Relaxed surfaces of WAl5 (P6322)

Miller indices refer to the conventional cell with roughly a = 4.9 Å, c = 8.8 Å. A slab's termination, or an adsorbate's site, needn't be the most stable one. Unless it was free, the lattice is the bulk crystal's, which may come from another functional.

A (0001) slab (10 Al and 2 W atoms), relaxed in r2SCAN with the first 6 atoms held:
12
Lattice="4.8673 0 0 -2.4337 4.2152 0 0 0 21.3678" pbc="T T F"
Al 3.225 0 9.579
Al 0.821 1.422 9.579
Al -1.612 2.793 9.579
Al 0 0 11.789
Al 2.434 1.405 11.789
W 0 2.81 11.789
Al 0 2.81 7.212
Al 0 0 7.307
W 2.434 1.405 7.546
Al -0.785 1.456 14.087
Al 1.565 2.808 14.087
Al -0.78 4.167 14.087

A (0001) slab (10 Al and 2 W atoms), relaxed in r2SCAN with the first 6 atoms held:
12
Lattice="4.8673 0 0 -2.4337 4.2152 0 0 0 21.3678" pbc="T T F"
Al 0 2.81 5.962
Al 0 0 6.057
W 2.434 1.405 6.296
Al 3.225 0 8.329
Al 0.821 1.422 8.329
Al -1.612 2.793 8.329
Al 0 0 10.519
W 0 2.81 10.511
Al 2.434 1.405 10.625
Al -0.772 1.459 12.846
Al 1.556 2.818 12.846
Al -0.784 4.154 12.846

A (0001) slab (10 Al and 2 W atoms), relaxed in r2SCAN with the first 6 atoms held:
12
Lattice="4.8673 0 0 -2.4337 4.2152 0 0 0 21.3678" pbc="T T F"
Al -0.785 1.456 6.031
Al 1.565 2.808 6.031
Al -0.78 4.167 6.031
Al 0 0 8.329
Al 2.434 1.405 8.329
W 0 2.81 8.329
Al 0.782 1.425 10.548
Al -1.591 2.825 10.548
Al 0.808 4.18 10.548
W 2.434 1.405 12.561
Al 0 0 12.824
Al 0 2.81 12.918

A (0001) slab with O added as an adsorbate (30 Al, 1 O and 6 W atoms), relaxed in r2SCAN with the first 18 atoms held:
37
Lattice="0 8.4304 0 -7.301 4.2152 0 0 0 21.3678" pbc="T T F"
Al -4.867 2.81 5.962
Al 0 2.81 5.962
Al -2.434 7.025 5.962
Al 0 0 6.057
Al -2.434 4.215 6.057
Al -4.867 8.43 6.057
W -2.434 1.405 6.296
W -4.867 5.62 6.296
W 0 5.62 6.296
Al -1.612 2.793 8.329
Al -4.076 4.215 8.329
Al -6.48 5.638 8.329
Al -1.612 5.638 8.329
Al -4.046 7.008 8.329
Al -6.51 8.43 8.329
Al -1.643 8.43 8.329
Al -4.046 9.853 8.329
Al -6.48 11.223 8.329
Al -0.003 0.004 10.518
W -4.867 2.81 10.485
W 0 2.81 10.525
Al -2.429 4.215 10.518
W -2.434 7.025 10.522
Al -4.87 8.426 10.518
Al -4.864 5.624 10.627
Al -0.005 5.621 10.627
Al -2.433 9.831 10.627
Al -3.332 2.824 12.789
Al -5.647 4.133 12.79
Al -5.623 9.904 12.789
Al -0.789 1.433 12.894
Al -0.798 4.181 12.894
Al -3.207 5.67 12.858
Al -5.715 7.03 12.894
Al -0.873 7.033 12.858
Al -3.221 8.372 12.858
O 0 2.81 13.867

A (0001) slab with O added as an adsorbate (30 Al, 1 O and 6 W atoms), relaxed in r2SCAN with the first 18 atoms held:
37
Lattice="0 8.4304 0 -7.301 4.2152 0 0 0 21.3678" pbc="T T F"
Al -4.867 2.81 5.962
Al 0 2.81 5.962
Al -2.434 7.025 5.962
Al 0 0 6.057
Al -2.434 4.215 6.057
Al -4.867 8.43 6.057
W -2.434 1.405 6.296
W -4.867 5.62 6.296
W 0 5.62 6.296
Al -1.612 2.793 8.329
Al -4.076 4.215 8.329
Al -6.48 5.638 8.329
Al -1.612 5.638 8.329
Al -4.046 7.008 8.329
Al -6.51 8.43 8.329
Al -1.643 8.43 8.329
Al -4.046 9.853 8.329
Al -6.48 11.223 8.329
Al -2.453 4.215 10.497
W -7.297 7.027 10.541
W -2.434 7.036 10.462
Al -4.871 8.418 10.514
W -4.868 11.229 10.51
Al -2.426 1.401 10.616
Al -7.29 4.218 10.556
Al -7.293 9.859 10.585
Al -4.867 5.604 10.655
Al -0.849 4.24 12.715
Al -3.319 2.858 12.836
Al -3.213 5.685 12.813
Al -0.88 7.04 12.803
Al -3.224 8.368 12.798
Al -5.686 9.904 12.833
Al -0.785 1.397 12.865
Al -5.696 6.997 12.862
Al -5.661 4.171 12.999
O -6.502 5.629 13.787
